Relaxed surfaces of Mo3V2W4 (I4/mmm)

Miller indices refer to the conventional cell with roughly a = 3.1 Å, c = 28.1 Å. A slab's termination, or an adsorbate's site, needn't be the most stable one. Unless it was free, the lattice is the bulk crystal's, which may come from another functional.

A (109) slab (15 Mo, 10 V and 20 W atoms), relaxed in r2SCAN:
45
Lattice="3.124 0 0 -1.562 19.8575 0 0 0 23.6755" pbc="T T F"
W 1.562 4.341 7.423
W 0.001 6.622 7.403
W 1.563 8.888 7.413
Mo 0 2.083 7.455
W 0.001 11.168 7.494
Mo 1.563 13.337 7.506
Mo 1.563 17.588 7.536
V 0 19.656 7.592
V 0.002 15.481 7.653
W 1.562 2.113 9.583
W 0 4.378 9.576
W 1.563 6.622 9.552
W 0.001 8.888 9.584
Mo 1.563 11.11 9.623
V 0 13.279 9.678
Mo 1.562 15.435 9.704
V -0.001 17.575 9.707
Mo 1.561 19.742 9.655
W 1.562 4.408 11.823
W 0 6.656 11.806
Mo 1.563 8.869 11.798
V 0.001 11.057 11.81
Mo 1.562 13.223 11.838
W 0 2.18 11.852
V -0.001 15.389 11.866
Mo 1.561 17.576 11.878
W 0 19.79 11.869
Mo 1.563 6.703 14.02
V 0.001 8.87 13.969
Mo 1.562 11.011 13.972
V 0 13.167 13.998
W 1.562 2.21 14.1
W 0 4.474 14.093
Mo 1.561 15.335 14.053
W -0.001 17.558 14.091
W 1.561 19.824 14.123
V -0.002 10.964 16.023
V 0 6.789 16.083
Mo 1.561 8.858 16.139
Mo 1.562 4.505 16.221
Mo 1.561 13.108 16.17
W -0.001 15.277 16.182
W 0 2.247 16.252
W 1.561 17.557 16.262
W -0.001 19.824 16.273

A (110) slab (15 Mo, 10 V and 20 W atoms), relaxed in r2SCAN:
45
Lattice="4.418 0 0 -2.209 14.0248 0 0 0 23.576" pbc="T T F"
Mo 0 3.083 7.409
W 2.209 4.626 7.414
W 0 6.241 7.376
W 2.209 7.784 7.376
W 0 9.399 7.414
Mo 2.209 10.942 7.409
Mo 0 0 7.502
V 2.209 1.512 7.579
V 0 12.513 7.579
W 2.209 6.224 9.547
W 0 7.801 9.547
Mo 2.209 0 9.628
V 0 1.514 9.61
Mo 2.209 3.06 9.577
W 0 4.617 9.554
W 2.209 9.408 9.554
Mo 0 10.965 9.577
V 2.209 12.51 9.61
Mo 0 0 11.788
V 2.209 1.522 11.788
Mo 0 3.062 11.788
W 2.209 4.617 11.788
W 0 6.226 11.788
W 2.209 7.799 11.788
W 0 9.408 11.788
Mo 2.209 10.963 11.788
V 0 12.503 11.788
Mo 2.209 0 13.948
V 0 1.514 13.966
Mo 2.209 3.06 13.999
W 0 4.617 14.022
W 2.209 6.224 14.029
W 0 7.801 14.029
W 2.209 9.408 14.022
Mo 0 10.965 13.999
V 2.209 12.51 13.966
V 2.209 1.512 15.997
V 0 12.513 15.997
Mo 0 0 16.074
Mo 0 3.083 16.167
W 2.209 4.626 16.162
W 0 6.241 16.2
W 2.209 7.784 16.2
W 0 9.399 16.162
Mo 2.209 10.942 16.167

A (219) slab (27 Mo, 18 V and 36 W atoms), relaxed in r2SCAN:
81
Lattice="6.9855 0 0 -2.0956 15.3694 0 0 0 25.0024" pbc="T T F"
W 5.542 7.338 7.506
W 0.647 9.076 7.493
W 2.728 10.822 7.515
Mo 4.838 12.58 7.521
Mo 1.384 3.892 7.594
W 3.442 5.569 7.561
Mo 4.151 0.6 7.653
V 6.196 2.211 7.715
V -0.056 14.314 7.674
W 0.697 6.198 8.628
W 2.787 7.945 8.599
W 4.879 9.682 8.605
W -0.028 11.449 8.612
Mo 1.378 1.172 8.746
Mo 5.584 4.494 8.669
Mo 2.07 13.173 8.666
V 3.484 2.821 8.776
V 4.162 14.858 8.758
W 4.917 6.795 9.934
W 0.026 8.551 9.911
W 2.117 10.282 9.911
W 4.208 12.039 9.907
Mo -0.69 13.764 9.939
V 3.509 0.089 9.96
Mo 5.599 1.745 10.004
V 0.729 3.418 9.961
Mo 2.821 5.085 9.96
V 0.712 0.636 11.247
Mo 0.011 5.654 11.218
W 2.112 7.366 11.211
W 4.206 9.119 11.193
W -0.686 10.846 11.198
W 1.406 12.6 11.199
Mo 3.5 14.303 11.226
Mo 2.794 2.301 11.257
V 4.9 3.979 11.253
V 4.893 1.192 12.492
Mo 0 2.857 12.501
V 2.092 4.523 12.51
Mo 4.195 6.216 12.508
W -0.698 7.926 12.507
W 1.397 9.682 12.503
W 3.493 11.402 12.5
W -1.398 13.158 12.495
Mo 0.695 14.868 12.494
V 2.085 1.736 13.749
Mo 4.192 3.414 13.745
Mo 6.974 0.06 13.785
V 6.274 5.078 13.755
Mo 1.39 6.781 13.776
W 3.484 8.484 13.803
W 5.576 10.238 13.805
W 0.684 11.965 13.81
W 2.778 13.718 13.791
Mo 4.165 0.63 15.043
V 6.256 2.297 15.041
Mo 1.386 3.97 14.998
V 3.476 5.626 15.042
Mo 5.579 7.321 15.064
W 0.682 9.045 15.096
W 2.772 10.802 15.091
W 4.864 12.534 15.091
W -0.028 14.289 15.068
V 3.501 2.893 16.227
V 0.728 6.227 16.244
Mo 1.402 1.22 16.334
Mo 5.608 4.543 16.257
Mo 2.82 7.911 16.336
W 4.918 9.636 16.391
W 0.011 11.402 16.397
W 2.102 13.139 16.403
W 4.193 14.886 16.374
V 0.789 3.504 17.288
Mo 2.834 5.115 17.35
V 4.945 6.77 17.329
W 3.543 0.146 17.441
Mo 5.601 1.823 17.409
Mo 0.052 8.505 17.481
W 2.161 10.262 17.487
W 4.243 12.008 17.51
W -0.652 13.746 17.497

A (001) slab (3 Mo, 2 V and 4 W atoms), relaxed in r2SCAN with the first 3 atoms held:
9
Lattice="3.124 0 0 0 3.124 0 0 0 27.2334" pbc="T T F"
Mo 1.562 1.562 11.917
W 0 0 13.479
W 1.562 1.562 15.095
V 0 0 7.557
Mo 1.562 1.562 8.841
V 0 0 10.404
W 0 0 16.666
W 1.562 1.562 18.313
Mo 0 0 19.738

A (103) slab (12 Mo, 8 V and 16 W atoms), relaxed in r2SCAN:
36
Lattice="3.124 0 0 -1.562 14.7869 0 0 0 25.6364" pbc="T T F"
W 0 4.807 7.487
Mo 1.562 9.931 7.623
V 0 14.564 7.679
W 1.562 2.942 8.32
W 0 8.024 8.372
Mo 1.562 12.779 8.446
Mo 0 0.888 9.331
W 1.562 5.935 9.277
V 0 10.86 9.428
W 0 3.908 10.332
Mo 1.562 8.906 10.376
V 0 13.734 10.426
W 1.562 1.898 11.325
W 0 6.926 11.332
Mo 1.562 11.818 11.374
W 1.562 4.922 12.31
V 0 9.885 12.33
Mo 1.562 14.72 12.323
W 0 2.935 13.326
Mo 1.562 7.923 13.314
V 0 12.759 13.306
W 1.562 0.931 14.305
W 0 5.959 14.312
Mo 1.562 10.826 14.263
V 0 8.909 15.211
W 1.562 3.949 15.305
Mo 1.562 13.738 15.26
V 0 11.784 16.209
Mo 1.562 6.969 16.306
W 0 1.922 16.36
Mo 1.562 9.865 17.19
W 0 4.915 17.317
W 0 14.619 17.264
V 0 8.08 17.957
Mo 1.562 12.713 18.013
W 1.562 3.05 18.149

A (217) slab (24 Mo, 16 V and 32 W atoms), relaxed in r2SCAN with the first 28 atoms held:
72
Lattice="6.9855 0 0 0.6985 14.8528 0 0 0 25.1304" pbc="T T F"
W 3.493 10.822 10.573
W 5.588 12.577 10.701
Mo 0.699 14.283 10.846
V 2.096 1.106 11.001
Mo 4.191 2.76 11.164
V 6.287 4.413 11.328
Mo 1.397 6.089 11.483
W 3.493 7.795 11.628
W 5.588 9.551 11.756
W 0.699 11.281 11.892
W 2.794 13.037 12.02
Mo 4.89 14.743 12.165
V 6.287 1.566 12.32
Mo 1.397 3.22 12.484
V 3.493 4.873 12.647
Mo 5.588 6.549 12.802
W 0.699 8.255 12.947
W 2.794 10.011 13.075
W 4.89 11.741 13.211
W 6.985 13.497 13.339
Mo 1.397 0.35 13.484
V 3.493 2.026 13.639
Mo 5.588 3.68 13.803
V 0.699 5.333 13.966
Mo 2.794 7.009 14.121
W 4.89 8.715 14.267
W 6.985 10.471 14.394
W 2.096 12.201 14.531
V 0.789 3.028 7.729
Mo 2.815 4.673 7.713
W 4.862 6.342 7.82
W 6.929 8.09 7.92
W 2.027 9.812 8.063
W 4.104 11.539 8.22
Mo 6.207 13.286 8.355
V 0.631 0.138 8.602
Mo 2.737 1.817 8.63
V 4.812 3.495 8.796
Mo 7.002 5.151 8.837
W 2.097 6.866 8.947
W 4.179 8.601 9.075
W 6.264 10.327 9.218
W 1.35 12.086 9.361
Mo 3.442 13.788 9.524
V 4.841 0.623 9.736
Mo 6.988 2.309 9.884
V 2.128 3.982 10.053
Mo 4.216 5.645 10.174
W 6.306 7.345 10.3
W 1.41 9.093 10.425
W 4.178 13.952 14.665
Mo 5.571 0.799 14.796
V 0.664 2.458 14.946
Mo 2.778 4.128 15.055
V 4.898 5.797 15.249
Mo 7.026 7.498 15.456
W 2.143 9.213 15.609
W 4.222 10.967 15.745
W 6.314 12.696 15.895
W 1.411 14.434 16.015
Mo 2.794 1.281 16.141
V 4.89 2.971 16.184
Mo 7.01 4.643 16.376
V 2.215 6.26 16.421
Mo 4.236 7.992 16.641
W 6.36 9.756 16.744
W 1.481 11.489 16.902
W 3.561 13.211 17.038
W 4.958 0.113 17.145
Mo 7 1.79 17.259
V 2.167 3.459 17.293
Mo 4.245 5.043 17.425

A (217) slab (24 Mo, 16 V and 32 W atoms), relaxed in r2SCAN with the first 27 atoms held:
72
Lattice="6.9855 0 0 0.6985 14.8528 0 0 0 25.1382" pbc="T T F"
Mo 5.588 0.81 10.69
V 0.699 2.486 10.846
Mo 2.794 4.14 11.009
V 4.89 5.793 11.172
Mo 6.985 7.469 11.328
W 2.096 9.175 11.473
W 4.191 10.93 11.6
W 6.287 12.661 11.737
W 1.397 14.417 11.864
Mo 2.794 1.27 12.009
V 4.89 2.946 12.165
Mo 6.985 4.6 12.328
V 2.096 6.253 12.491
Mo 4.191 7.929 12.647
W 6.287 9.635 12.792
W 1.397 11.39 12.92
W 3.493 13.121 13.056
W 4.89 0.024 13.184
Mo 6.985 1.73 13.329
V 2.096 3.406 13.484
Mo 4.191 5.059 13.647
V 6.287 6.713 13.811
Mo 1.397 8.389 13.966
W 3.493 10.095 14.111
W 5.588 11.85 14.239
W 0.699 13.581 14.375
W 2.096 0.484 14.503
Mo 1.41 6.042 7.613
W 3.447 7.701 7.687
W 5.543 9.458 7.765
W 0.634 11.181 7.897
W 2.712 12.91 8.058
Mo 4.811 14.666 8.197
V 6.241 1.53 8.468
Mo 1.368 3.195 8.561
V 3.406 4.877 8.696
Mo 5.569 6.511 8.678
W 0.689 8.22 8.802
W 2.784 9.969 8.911
W 4.873 11.702 9.062
W 6.946 13.46 9.198
Mo 1.352 0.323 9.372
V 3.452 2.004 9.591
Mo 5.573 3.698 9.708
V 0.713 5.35 9.884
Mo 2.813 7.014 10.036
W 4.91 8.719 10.14
W 7 10.469 10.267
W 2.109 12.196 10.402
W 4.2 13.955 10.524
Mo 4.181 2.181 14.638
V 6.262 3.832 14.794
Mo 1.391 5.504 14.925
V 3.496 7.164 15.075
Mo 5.604 8.862 15.301
W 0.728 10.596 15.449
W 2.827 12.349 15.598
W 4.921 14.071 15.734
W 6.305 0.958 15.861
Mo 1.412 2.66 15.978
V 3.519 4.325 16.042
Mo 5.609 5.968 16.215
V 0.813 7.652 16.308
Mo 2.854 9.369 16.527
W 4.957 11.107 16.615
W 7.058 12.863 16.743
W 2.173 14.592 16.882
W 3.56 1.479 16.989
Mo 5.617 3.15 17.116
V 0.757 4.811 17.147
Mo 2.892 6.477 17.366
V 4.787 8.014 17.449

A (217) slab (24 Mo, 16 V and 32 W atoms), relaxed in r2SCAN:
72
Lattice="6.9855 0 0 0.6985 14.8528 0 0 0 25.1574" pbc="T T F"
W 0.715 8.997 7.513
W 2.733 10.655 7.652
Mo 4.855 12.419 7.798
V 6.91 14.102 8.094
Mo 1.342 0.91 8.224
V 3.39 2.515 8.399
Mo 5.615 4.226 8.428
W 0.672 5.923 8.504
W 2.748 7.702 8.559
W 4.853 9.409 8.658
W 6.96 11.177 8.802
Mo 2.07 12.894 8.982
V 4.16 14.578 9.231
Mo 5.56 1.402 9.345
V 0.675 3.055 9.521
Mo 2.774 4.738 9.533
W 4.898 6.429 9.661
W 6.989 8.169 9.81
W 2.12 9.906 9.998
W 4.208 11.658 10.121
Mo 6.298 13.381 10.312
V 0.717 0.22 10.467
Mo 2.802 1.87 10.641
V 4.915 3.535 10.736
Mo 7.001 5.198 10.901
W 2.107 6.904 11.023
W 4.213 8.645 11.154
W 6.302 10.37 11.309
W 1.407 12.122 11.47
Mo 3.492 13.816 11.623
V 4.907 0.658 11.784
Mo 6.986 2.303 11.937
V 2.105 3.98 12.064
Mo 4.197 5.65 12.175
W 6.29 7.353 12.355
W 1.393 9.099 12.502
W 3.496 10.813 12.655
W 5.585 12.559 12.802
Mo 0.693 14.262 12.982
V 2.086 1.08 13.093
Mo 4.191 2.757 13.221
V 6.27 4.402 13.374
Mo 1.398 6.096 13.535
W 3.482 7.79 13.688
W 5.573 9.542 13.849
W 0.676 11.267 14.004
W 2.783 13.008 14.134
Mo 4.875 14.714 14.256
V 6.261 1.524 14.421
Mo 1.389 3.19 14.516
V 3.475 4.839 14.691
Mo 5.577 6.531 14.845
W 0.682 8.254 15.036
W 2.77 10.006 15.159
W 4.887 11.743 15.347
W 6.977 13.484 15.496
Mo 1.418 0.321 15.624
V 3.516 2.005 15.636
Mo 5.617 3.657 15.813
V 0.73 5.334 15.927
Mo 2.82 7.018 16.176
W 4.916 8.735 16.356
W 7.022 10.503 16.499
W 2.142 12.211 16.598
Mo 5.562 0.833 16.729
W 4.218 13.989 16.654
V 0.802 2.545 16.759
Mo 2.85 4.149 16.934
V 4.966 5.811 17.063
Mo 7.02 7.493 17.359
W 2.156 9.257 17.506
W 4.175 10.915 17.645
